Relaxed structures: Cmcm NiB(110) on R-3c AlF3(11-20)

3 cells of NiB(110) on 1 of AlF3(11-20), with [1-12] along [1-10-1]; the film is strained by +1.6% and −2.5% in the plane and +0.7% along its normal. The learned potential PET-MAD placed the film on the substrate, for up to three pairs of terminations. DFT then relaxed up to 6 Å on each side of the interface, with the rest of the substrate held and the rest of the film rigid, and the same atoms of each slab alone.

The interface (16 Al, 24 B, 48 F and 24 Ni atoms), relaxed in r2SCAN+rVV10:
112
Lattice="4.9969 0 0 0.3954 6.9142 0 0 0 44.8" pbc="T T F"
F 3.229 2.94 6.861
F 1.612 0.502 7.039
F 2.826 5.192 7.899
Al 2.729 3.441 8.339
Al 2.449 0.018 8.375
F 2.645 1.727 8.982
F 1.181 3.756 9.158
F 4.425 6.61 9.161
F 3.766 3.814 9.718
F 1.857 6.534 9.781
F 0.115 1.722 10.221
Al 4.974 0.002 10.69
Al 0.222 3.446 10.68
F 5.286 5.179 11.154
F 3.484 0.338 11.622
F 1.708 3.12 11.622
F 4.191 3.111 12.13
F 0.991 0.34 12.151
F 2.795 5.186 12.607
Al 2.498 0 13.091
Al 2.696 3.457 13.091
F 2.597 1.729 13.576
F 1.215 3.806 14.048
F 4.376 6.565 14.048
F 3.713 3.806 14.532
F 1.877 6.565 14.532
F 0.099 1.729 15.005
Al 0 0 15.489
Al 0.198 3.457 15.489
F 0.297 5.186 15.973
F 3.515 0.349 16.445
F 1.679 3.108 16.445
F 1.017 0.349 16.93
F 4.178 3.108 16.93
F 2.795 5.186 17.402
Al 2.498 0 17.887
Al 2.696 3.457 17.887
F 2.597 1.729 18.371
F 1.215 3.806 18.843
F 4.376 6.565 18.843
F 3.713 3.806 19.328
F 1.877 6.565 19.328
F 0.099 1.729 19.8
Al 0 0 20.284
Al 0.198 3.457 20.284
F 5.292 5.188 20.773
F 3.483 0.355 21.215
F 1.698 3.119 21.239
F 0.989 0.352 21.743
F 4.197 3.117 21.746
F 2.801 5.192 22.239
Al 2.47 0.017 22.684
Al 2.723 3.459 22.705
F 2.596 1.735 23.166
F 4.387 6.583 23.544
F 1.224 3.837 23.596
F 3.736 3.742 24.205
F 1.869 6.624 24.189
F 0.173 1.75 24.707
Al 4.891 0.013 25.014
Al 0.305 3.508 25.079
F 5.26 5.237 25.514
F 3.565 0.413 25.991
F 1.633 3.218 26.091
Ni 3.756 0.982 28.014
Ni 0.526 3.233 27.99
Ni 2.352 5.595 28.059
B 3.971 4.473 28.521
B 0.757 6.776 28.498
B 2.149 2.138 28.633
B 3.756 2.781 28.689
B 2.009 0.441 28.808
B 0.61 5.048 28.76
Ni 0.462 1.532 29.721
Ni 2.271 3.853 29.702
Ni 4.089 6.159 29.708
Ni 4.773 3.865 30.517
Ni 1.58 6.168 30.535
Ni 2.97 1.55 30.556
B 4.555 0.424 31.285
B 1.353 2.739 31.27
B 3.156 5.037 31.272
B 1.215 1.016 31.643
B 3.016 3.319 31.635
B 4.812 5.621 31.642
Ni 4.598 2.193 32.431
Ni 1.392 4.492 32.428
Ni 3.19 6.793 32.443
Ni 2.13 2.179 33.219
Ni 3.928 4.484 33.219
Ni 0.728 6.789 33.219
B 3.7 1.046 33.982
B 0.5 3.351 33.982
B 2.298 5.656 33.982
B 0.37 1.633 34.356
B 2.167 3.937 34.356
B 3.964 6.242 34.356
Ni 1.959 0.501 35.091
Ni 3.757 2.806 35.091
Ni 0.557 5.111 35.091
Ni 4.434 0.523 35.894
Ni 1.234 2.828 35.894
Ni 3.032 5.133 35.894
B 2.891 1.629 36.816
B 4.688 3.934 36.816
B 1.489 6.239 36.816
B 4.556 2.209 37.091
B 1.357 4.514 37.091
B 3.154 6.819 37.091
Ni 1.159 1.098 37.557
Ni 2.957 3.403 37.557
Ni 4.754 5.708 37.557

The strained slab of Cmcm NiB(110) alone (24 B and 24 Ni atoms), relaxed in r2SCAN+rVV10:
48
Lattice="4.9969 0 0 0.3954 6.9142 0 0 0 23.04" pbc="T T F"
Ni 4.11 0.908 6.761
Ni 0.911 3.212 6.761
Ni 2.708 5.517 6.761
B 2.515 2.103 7.234
B 4.312 4.407 7.234
B 1.113 6.712 7.234
B 2.352 0.396 7.439
B 4.15 2.701 7.439
B 0.95 5.006 7.439
Ni 0.841 1.483 8.408
Ni 2.638 3.787 8.408
Ni 4.436 6.092 8.408
Ni 3.33 1.498 9.237
Ni 5.128 3.803 9.237
Ni 1.928 6.108 9.237
B 4.91 0.371 9.975
B 1.711 2.676 9.975
B 3.508 4.981 9.975
B 1.572 0.956 10.338
B 3.369 3.261 10.338
B 5.167 5.566 10.338
Ni 4.948 2.131 11.135
Ni 1.749 4.436 11.135
Ni 3.546 6.74 11.135
Ni 2.483 2.122 11.918
Ni 4.28 4.427 11.918
Ni 1.081 6.732 11.918
B 4.052 0.989 12.681
B 0.853 3.294 12.681
B 2.65 5.599 12.681
B 0.722 1.575 13.055
B 2.519 3.88 13.055
B 4.317 6.185 13.055
Ni 2.312 0.444 13.79
Ni 4.109 2.749 13.79
Ni 0.91 5.053 13.79
Ni 4.786 0.466 14.593
Ni 1.587 2.771 14.593
Ni 3.384 5.075 14.593
B 3.243 1.572 15.515
B 5.04 3.877 15.515
B 1.841 6.181 15.515
B 4.908 2.152 15.79
B 1.709 4.457 15.79
B 3.506 6.761 15.79
Ni 1.512 1.041 16.256
Ni 3.309 3.346 16.256
Ni 5.106 5.65 16.256
